Relaxed surfaces of Y3InN2 (P63/mmc)

Miller indices refer to the conventional cell with roughly a = 3.5 Å, c = 21.5 Å. A slab's termination, or an adsorbate's site, needn't be the most stable one. Unless it was free, the lattice is the bulk crystal's, which may come from another functional.

A (0001) slab with N2Y3 beyond the crystal's formula (In2N6Y9), relaxed in r2SCAN:
17
Lattice="3.5035 0 0 -1.7518 3.0342 0 0 0 42.1351" pbc="T T F"
Y 1.752 1.011 7.625
N 0 2.023 8.936
Y 0 0 10.344
N 1.752 1.011 11.84
Y 0 2.023 13.069
In 0 0 15.714
Y 0 2.023 18.346
N 1.752 1.011 19.613
Y 0 0 21.068
N 0 2.023 22.522
Y 1.752 1.011 23.789
In 0 0 26.421
Y 1.752 1.011 29.066
N 0 2.023 30.295
Y 0 0 31.791
N 1.752 1.011 33.199
Y 0 2.023 34.51

A (0001) slab with Y beyond the crystal's formula (In2N4Y7), relaxed in r2SCAN:
13
Lattice="3.5035 0 0 -1.7518 3.0342 0 0 0 36.6953" pbc="T T F"
Y 0 0 7.67
N 1.752 1.011 9.084
Y 0 2.023 10.356
In 0 0 12.991
Y 0 2.023 15.625
N 1.752 1.011 16.894
Y 0 0 18.348
N 0 2.023 19.802
Y 1.752 1.011 21.07
In 0 0 23.705
Y 1.752 1.011 26.339
N 0 2.023 27.612
Y 0 0 29.025

A (0001) slab with In beyond the crystal's formula (In3N4Y6), relaxed in r2SCAN:
13
Lattice="3.5035 0 0 -1.7518 3.0342 0 0 0 36.6953" pbc="T T F"
In 0 0 7.671
Y 1.752 1.011 10.269
N 0 2.023 11.561
Y 0 0 12.985
N 1.752 1.011 14.462
Y 0 2.023 15.711
In 0 0 18.348
Y 0 2.023 20.985
N 1.752 1.011 22.233
Y 0 0 23.71
N 0 2.023 25.134
Y 1.752 1.011 26.426
In 0 0 29.024
